Relaxed structures: Fm-3m Au(111) on F-43m BN(110)

5 cells of Au(111) on 4 of BN(110), with [1-21] along [1-10]; the film is strained by +1.4% and −0.7% in the plane and −0.5% along its normal. The learned potential PET-MAD placed the film on the substrate, for up to three pairs of terminations. DFT then relaxed up to 6 Å on each side of the interface, with the rest of the substrate held and the rest of the film rigid, and the same atoms of each slab alone.

The interface (Au25B44N44), relaxed in r2SCAN+rVV10:
113
Lattice="-5.1061 0 0 -2.5531 -7.2211 0 0 0 38.4" pbc="T T F"
N -6.383 -4.457 6.845
N -3.83 -4.457 6.845
N -3.83 -0.846 6.845
N -1.277 -0.846 6.845
B -5.107 -3.8 7.064
B -2.554 -3.8 7.064
B -5.107 -0.19 7.064
B -2.554 -0.19 7.064
N -5.106 -6.298 8.086
N -2.553 -6.298 8.086
B -6.383 -5.42 8.068
B -3.83 -5.42 8.068
N -5.106 -2.687 8.086
N -2.553 -2.687 8.086
B -3.83 -1.809 8.068
B -1.277 -1.809 8.068
N -6.383 -4.515 9.393
N -3.83 -4.515 9.393
B -5.106 -3.614 9.409
B -2.553 -3.614 9.409
N -3.83 -0.904 9.393
N -1.277 -0.904 9.393
B -5.106 -0.004 9.409
B -2.553 -0.004 9.409
N -5.106 -6.319 10.661
N -2.553 -6.319 10.661
B -6.383 -5.416 10.661
B -3.83 -5.416 10.661
N -5.106 -2.708 10.661
N -2.553 -2.708 10.661
B -3.83 -1.805 10.661
B -1.276 -1.805 10.661
N -6.383 -4.513 11.938
N -3.83 -4.513 11.938
B -5.106 -3.611 11.938
B -2.553 -3.611 11.938
N -3.83 -0.903 11.938
N -1.277 -0.903 11.938
B -2.553 0 11.938
B 0 0 11.938
N -5.106 -6.319 13.214
N -2.553 -6.319 13.214
B -6.383 -5.416 13.214
B -3.83 -5.416 13.214
N -5.106 -2.708 13.214
N -2.553 -2.708 13.214
B -3.83 -1.805 13.214
B -1.276 -1.805 13.214
N -6.383 -4.513 14.491
N -3.83 -4.513 14.491
B -5.106 -3.611 14.491
B -2.553 -3.611 14.491
N -3.83 -0.903 14.491
N -1.277 -0.903 14.491
B -2.553 0 14.491
B 0 0 14.491
N -5.106 -6.319 15.768
N -2.553 -6.319 15.768
B -6.383 -5.416 15.768
B -3.83 -5.416 15.768
N -5.106 -2.708 15.768
N -2.553 -2.708 15.768
B -3.83 -1.805 15.768
B -1.276 -1.805 15.768
N -6.382 -4.519 17.035
N -3.829 -4.518 17.039
B -5.106 -3.62 17.029
B -2.552 -3.62 17.029
N -3.829 -0.908 17.036
N -1.275 -0.908 17.038
B -5.105 -0.009 17.029
B -2.553 -0.009 17.029
N -5.107 -6.303 18.348
N -2.552 -6.303 18.347
N -5.106 -2.694 18.348
N -2.553 -2.694 18.347
B -6.382 -5.427 18.364
B -3.829 -5.428 18.368
B -3.83 -1.817 18.364
B -1.277 -1.818 18.368
B -5.108 -3.783 19.397
B -2.551 -3.784 19.395
B -5.105 -0.174 19.395
B -2.556 -0.174 19.394
N -6.383 -4.462 19.569
N -3.829 -4.46 19.582
N -3.83 -0.856 19.575
N -1.278 -0.846 19.575
Au -6.383 -6.285 22.347
Au -3.831 -4.87 22.335
Au -3.83 -1.978 22.323
Au -1.271 -3.38 22.362
Au -1.272 -0.514 22.364
Au -2.965 -6.277 24.71
Au -5.516 -4.839 24.717
Au -2.968 -3.394 24.701
Au -5.511 -1.948 24.721
Au -2.968 -0.509 24.71
Au -4.627 -6.262 27.044
Au -2.074 -4.818 27.044
Au -4.627 -3.374 27.044
Au -2.074 -1.929 27.044
Au -4.627 -0.485 27.044
Au -6.323 -6.264 29.401
Au -3.77 -4.82 29.401
Au -1.217 -3.376 29.401
Au -3.77 -1.932 29.401
Au -1.217 -0.487 29.401
Au -2.913 -6.26 31.814
Au -5.466 -4.816 31.814
Au -2.913 -3.372 31.814
Au -5.466 -1.928 31.814
Au -2.913 -0.483 31.814

The strained slab of Fm-3m Au(111) alone (Au25), relaxed in r2SCAN+rVV10:
25
Lattice="-5.1061 0 0 -2.5531 -7.2211 0 0 0 23.04" pbc="T T F"
Au -6.406 -6.278 6.801
Au -3.854 -4.834 6.801
Au -1.302 -3.39 6.802
Au -3.854 -1.945 6.802
Au -1.3 -0.501 6.801
Au -2.991 -6.271 9.189
Au -5.545 -4.826 9.189
Au -2.993 -3.382 9.189
Au -5.546 -1.938 9.189
Au -2.992 -0.494 9.189
Au -4.678 -6.264 11.526
Au -2.125 -4.819 11.526
Au -4.678 -3.375 11.526
Au -2.125 -1.931 11.526
Au -4.678 -0.487 11.526
Au -6.374 -6.266 13.883
Au -3.821 -4.821 13.883
Au -1.268 -3.377 13.883
Au -3.821 -1.933 13.883
Au -1.268 -0.489 13.883
Au -2.964 -6.262 16.295
Au -5.518 -4.818 16.295
Au -2.964 -3.373 16.295
Au -5.517 -1.929 16.295
Au -2.964 -0.485 16.295
